Relaxed point defects in CaAl2Si6O16 (P1)

Each is one defect in a periodic cell, named by the atoms that it adds and removes. Nearby atoms may have rearranged, and its site needn't be the most stable one. Unless it was free, the lattice is the bulk crystal's, which may come from another functional.

One O vacancy (Al8Ca4O63Si24), relaxed in r2SCAN:
99
Lattice="-8.7357 -2.949 6.4855 1.9593 -10.0002 6.4249 12.1594 -6.0497 12.7195" pbc="T T T"
O -2.992 -2.254 3.714
O -0.405 -3.956 3.799
O 2.193 -4.445 4.671
O 1.561 -7.018 4.789
Al 0.719 -3.645 5.061
O 0.615 -8.825 6.303
O 0.207 -4.006 6.719
O -7.354 -3.738 6.814
Ca 2.814 -8.405 7.184
O 3.724 -3.973 7.738
Al -0.16 -9.388 7.782
O -3.586 -3.983 7.848
O -0.803 -6.148 7.913
O 1.798 -5.825 7.903
O -5.714 -5.594 7.905
Si 0.354 -5.045 7.941
O 4.229 -6.57 8.002
Si -7.151 -4.829 7.985
O -1.714 -8.604 8.085
O -3.407 -6.656 8.164
Si 3.265 -5.308 8.436
Si 5.819 -6.857 8.481
Si -4.239 -5.262 8.509
Si -1.882 -7.104 8.658
O 1.162 -8.836 8.862
O 3.503 -11.032 9.297
O 3.239 -5.205 10.046
O 5.821 -6.832 10.076
O -4.297 -5.131 10.123
O -1.827 -6.998 10.232
Si 1.185 -8.857 10.499
Si -6.188 -8.838 10.603
Si 3.494 -10.677 10.873
Si -3.853 -10.614 10.875
O 0.152 -10.024 10.946
O 7.539 -9.967 10.961
O 2.657 -9.305 11.034
O -4.67 -9.23 11.061
O 8.356 -7.464 11.09
O 0.777 -7.464 11.152
Si -0.905 -11.166 11.327
Si 6.458 -11.111 11.277
O 4.996 -10.413 11.397
Al 6.884 -6.621 11.409
O -2.361 -10.444 11.463
Al -0.734 -6.726 11.527
O 2.813 -11.885 11.712
O -4.646 -11.775 11.67
O -0.419 -11.851 12.705
O 6.842 -11.804 12.687
O 6.222 -6.964 13.008
O -1.414 -7.104 13.115
Ca 9.066 -11.87 13.815
Ca 1.792 -11.773 13.829
Al 5.928 -12.279 14.121
O 2.286 -7.098 14.086
Al -1.289 -12.302 14.174
O 7.754 -8.793 14.241
O 9.858 -7.141 14.156
Si 6.372 -7.948 14.272
O 4.383 -11.5 14.43
O -2.67 -11.276 14.365
O 5.14 -8.962 14.359
O 0.203 -8.789 14.404
Si -1.285 -8.088 14.406
O 10.079 -9.806 14.488
O 2.603 -9.701 14.581
Si 9.233 -8.431 14.823
Si 11.65 -10.126 14.94
Si 1.705 -8.345 14.865
Si 4.156 -10.032 15.07
O -0.007 -11.887 15.336
O 7.182 -11.841 15.299
O 9.443 -14.005 15.57
O 2.216 -14.132 15.711
O 1.768 -8.116 16.464
O 4.253 -9.979 16.648
Si 7.216 -11.83 16.932
Si -0.064 -11.852 16.968
Si 9.55 -13.651 17.173
Si 2.157 -13.803 17.316
O 8.714 -12.288 17.385
O 6.191 -12.97 17.481
O 1.377 -12.402 17.495
Si 12.492 -14.122 17.626
O 11.079 -13.332 17.597
O 6.866 -10.412 17.557
Si 5.161 -14.181 17.723
O 3.662 -13.588 17.845
Al 5.391 -9.587 17.883
O 8.96 -14.857 18.071
O 1.402 -14.963 18.158
O 5.565 -14.909 19.108
Ca 7.764 -14.762 20.166
Al 4.625 -15.424 20.519
O 3.869 -12.009 20.664
O 3.135 -14.561 20.843
O 5.898 -15.015 21.699
O 8.35 -16.936 21.98
